Relaxed crystal structures

MnRhPt2 (P4/mmm), relaxed in r2SCAN:
{"group": "P4/mmm", "cell": {"a": 3.858, "c": 3.908}, "sites": [["Mn", "1a", 0, 0, 0], ["Rh", "1c", 0.5, 0.5, 0], ["Pt", "2e", 0, 0.5, 0.5]]}

MnCo2Pt (P4/mmm), relaxed in r2SCAN:
{"group": "P4/mmm", "cell": {"a": 3.742, "c": 3.749}, "sites": [["Pt", "1a", 0, 0, 0], ["Mn", "1c", 0.5, 0.5, 0], ["Co", "2e", 0, 0.5, 0.5]]}

Co5NiPt2 (Amm2), relaxed in r2SCAN:
{"group": "Amm2", "cell": {"a": 4.126, "b": 5.142, "c": 9.041}, "sites": [["Pt", "2a", 0, 0, 0.3333], ["Ni", "2a", 0, 0, 0.8386], ["Co", "4d", 0, 0.2393, 0.0786], ["Pt", "2b", 0.5, 0, 0.6708], ["Co", "2b", 0.5, 0, 0.1593], ["Co", "4e", 0.5, 0.2387, 0.9237]]}
